Relaxed point defects in Ag3Si3Ge2P6 (I-43m)

Each is one defect in a periodic cell, named by the atoms that it adds and removes. Nearby atoms may have rearranged, and its site needn't be the most stable one. Unless it was free, the lattice is the bulk crystal's, which may come from another functional.

One Ag vacancy (Ag17Ge12P36Si18), relaxed in r2SCAN:
83
Lattice="0 -10.2167 0 0 0 10.2167 -15.325 15.325 -15.325" pbc="T T T"
Ag -15.249 5.094 -13.327
Ge -13.212 13.197 -13.197
Si -15.317 10.213 -12.774
P -13.995 6.424 -11.57
P -13.971 11.545 -11.545
Ag -10.236 2.033 -10.214
Si -12.764 5.108 -10.217
Si -15.317 7.66 -10.22
Ag -10.236 8.184 -10.22
Ag -12.251 10.217 -10.217
Si -15.317 12.774 -10.213
P -13.995 3.793 -8.863
P -8.902 3.764 -8.897
P -11.543 6.449 -8.878
P -13.971 8.888 -8.888
Ag -10.236 10.22 -8.184
Ge -8.074 8.068 -8.068
Ge -12.33 2.187 -8.029
Si -15.317 10.22 -7.66
Si -10.229 5.089 -7.636
Ge -13.212 7.236 -7.236
Ag -15.249 5.123 -7.107
P -8.902 1.32 -6.453
P -11.606 3.852 -6.365
P -8.87 6.429 -6.429
P -11.543 8.878 -6.449
P -13.995 11.57 -6.424
Si -7.666 0 -5.108
Si -10.229 2.581 -5.128
Ag -7.135 5.108 -5.108
Ag -15.249 7.107 -5.123
Si -10.229 7.636 -5.089
Si -12.764 10.217 -5.108
Ag -15.249 13.327 -5.094
P -11.606 6.365 -3.852
P -11.543 1.339 -3.768
P -6.427 1.346 -3.787
P -8.87 3.787 -3.787
P -13.995 8.863 -3.793
P -8.902 8.897 -3.764
Ag -5.105 -5.108 -3.082
Ge -7.259 -2.957 -2.957
Si -5.103 0.002 -2.552
Si -10.229 5.128 -2.581
Ge -12.33 8.029 -2.187
Ge -8.074 2.149 -2.149
Ag -10.236 10.214 -2.033
P -3.781 -3.788 -1.343
P -6.452 -1.316 -1.316
P -3.749 1.314 -1.314
P -11.543 3.768 -1.339
P -6.427 3.787 -1.346
P -8.902 6.453 -1.32
Si -2.541 -5.108 0
Si -5.103 -2.552 0.002
Ag -8.208 0 0
Ag -1.974 0 0
Si -5.103 2.552 -0.002
Si -7.666 5.108 0
P -3.781 -6.429 1.343
P -6.427 -3.787 1.346
P -1.303 -3.762 1.315
P -3.749 -1.314 1.314
P -6.452 1.316 1.316
Ge -2.135 -8.078 2.139
Si -5.103 -0.002 2.552
Ge -2.943 -2.959 2.959
Ge -7.259 2.957 2.957
Ag -5.105 -5.109 3.082
P -1.337 -6.431 3.786
P -6.427 -1.346 3.787
P -1.303 -1.315 3.762
P -3.781 1.343 3.788
Ag -3.076 -5.108 5.108
Ag -5.105 -3.082 5.109
Si -2.541 0 5.108
Ag -5.105 3.082 5.108
P -1.337 -3.786 6.431
P -3.781 -1.343 6.429
P -1.303 -8.902 6.455
Ge -2.943 -7.258 7.258
Ge -2.135 -2.139 8.078
P -1.303 -6.455 8.902
